Relaxed surfaces of Mg3HgS4 (I-42m)

Miller indices refer to the conventional cell with roughly a = 5.7 Å, c = 11.4 Å. A slab's termination, or an adsorbate's site, needn't be the most stable one. Unless it was free, the lattice is the bulk crystal's, which may come from another functional.

A (110) slab (3 Hg, 9 Mg and 12 S atoms), relaxed in r2SCAN+rVV10 with the first 8 atoms held:
24
Lattice="6.9838 0 0 -2.3232 6.586 0 0 0 24.4831" pbc="T T F"
Mg 0 0 11.194
S 2.324 0.731 11.194
Hg 2.33 3.293 11.194
S 4.744 4.151 11.194
S 5.78 0.852 13.133
Mg 3.492 0 13.211
Mg -1.162 3.293 13.211
S 1.127 4.145 13.289
S 2.489 0.839 7.067
S 4.698 3.96 7.067
Mg 2.529 3.152 7.53
Hg -1.942 6.316 7.596
Mg 3.494 0.039 9.126
Mg 5.786 3.279 9.126
S 1.079 4.179 9.116
S 5.783 0.85 9.263
S 2.377 0.854 15.213
S 4.646 4.06 15.213
Hg 6.886 0.069 15.349
Mg 2.324 3.298 15.288
Mg -0.894 3.11 16.885
Mg 1.43 6.395 16.885
S 1.217 4.08 17.292
S 5.812 0.829 17.495

A (102) slab (6 Hg, 18 Mg and 24 S atoms), relaxed in r2SCAN+rVV10:
48
Lattice="5.7051 0 0 0 16.1303 0 0 0 24.5492" pbc="T T F"
S 1.312 6.049 6.956
S 1.524 2.112 7.119
S 1.479 14.023 7.13
S 1.436 10.065 7.187
Mg 0.237 4.036 7.605
Mg 0.254 8.073 7.595
Hg 0.393 0.015 7.705
Mg 0.261 12.06 7.652
Hg 2.67 6.059 9.061
Mg 2.809 2.027 9.172
Mg 2.796 10.058 9.179
S 4.159 12.086 9.225
Mg 2.805 14.109 9.153
S 4.239 4.002 9.29
S 4.253 8.094 9.284
S 4.158 -0.001 9.355
S 1.296 2.025 11.139
S 1.411 10 11.225
S 1.43 14.187 11.209
Mg 5.621 4.043 11.314
S 1.312 6.04 11.29
Mg 5.629 8.052 11.319
Mg 5.632 16.122 11.313
Hg 5.642 12.106 11.361
Hg 2.789 2 13.188
Mg 2.776 6.054 13.23
Mg 2.768 10.063 13.236
Mg 2.779 14.115 13.236
S 4.263 4.107 13.324
S 4.164 8.067 13.259
S 4.283 16.05 13.341
S 4.149 12.081 13.41
S 1.305 14.107 15.195
S 1.306 2.021 15.324
S 1.4 6.013 15.266
S 1.387 10.105 15.259
Mg 5.649 4.048 15.37
Mg 5.662 12.08 15.377
Mg 5.658 16.128 15.396
Hg 5.523 8.048 15.488
Hg 3.245 14.091 16.844
Mg 3.114 2.047 16.897
Mg 3.09 10.071 16.944
Mg 3.107 6.034 16.954
S 4.332 0.084 17.419
S 4.288 4.041 17.363
S 4.377 11.995 17.43
S 4.164 8.057 17.594

A (001) slab (3 Hg, 9 Mg and 12 S atoms), relaxed in r2SCAN+rVV10 with the first 14 atoms held:
24
Lattice="5.7051 0 0 0 5.7051 0 0 0 31.4223" pbc="T T F"
S 1.481 1.481 11.386
S 4.224 4.224 11.386
Hg 0 0 12.861
Mg 2.853 2.853 12.861
S 4.224 1.481 14.335
S 1.481 4.224 14.335
Mg 2.853 0 15.711
Mg 0 2.853 15.711
S 1.371 1.371 17.087
S 4.334 4.334 17.087
Mg 0 0 18.562
Hg 2.853 2.853 18.562
S 4.334 1.371 20.036
S 1.371 4.334 20.036
Mg 0 0 8.126
S 4.144 1.562 8.6
S 1.562 4.144 8.6
Mg 2.853 0 10.006
Mg 0 2.853 10.006
Mg 2.853 0 21.43
Mg 0 2.853 21.43
S 1.633 1.633 22.842
S 4.072 4.072 22.842
Hg 0 0 23.093

A (101) slab (6 Hg, 18 Mg and 24 S atoms), relaxed in r2SCAN+rVV10 with the first 22 atoms held:
48
Lattice="6.9838 0 0 -2.3232 10.415 0 0 0 29.6261" pbc="T T F"
Mg 3.492 4.688 11.651
Mg -1.162 9.895 11.651
S 1.204 4.089 12.262
S 3.534 9.296 12.262
Hg 4.653 1.043 12.927
Hg 0 6.25 12.927
S 2.24 0.5 13.592
S 4.57 5.708 13.592
Mg 1.162 2.605 14.202
Mg 3.492 7.813 14.202
S 5.857 2.127 14.911
S 1.204 7.334 14.911
Mg 4.653 4.168 15.478
Mg 0 9.375 15.478
S 2.33 3.706 16.044
S 4.66 8.913 16.044
Mg 5.815 0.523 16.753
Mg 1.162 5.73 16.753
S -1.127 5.132 17.364
S 1.204 10.339 17.364
Hg 2.323 2.086 18.029
Hg 4.653 7.293 18.029
S -0.849 8.173 6.942
Hg 4.346 9.364 7.761
S -0.195 4.476 8.32
S 2.113 9.806 8.399
Hg 1.859 5.41 8.778
Mg -1.053 6.767 8.808
Mg 3.453 1.241 9.449
S 1.139 0.999 9.769
S 3.669 6.403 9.876
Mg 0.025 3.037 10.336
Mg 2.269 8.44 10.372
S 4.659 2.696 10.927
S -0.032 7.798 10.898
S -0.079 1.387 18.729
S 2.215 6.709 18.836
Mg 6.069 3.647 19.171
Mg 0.936 8.837 19.328
S 3.77 3.063 19.885
S -1.225 8.082 20.184
Mg 5.187 1.191 20.473
Mg 2.396 4.912 20.744
Mg 3.489 8.001 21.114
S 0.168 4.153 21.233
S 1.912 9.706 21.354
Mg -1.198 6.019 21.561
S 3.61 6.072 22.454
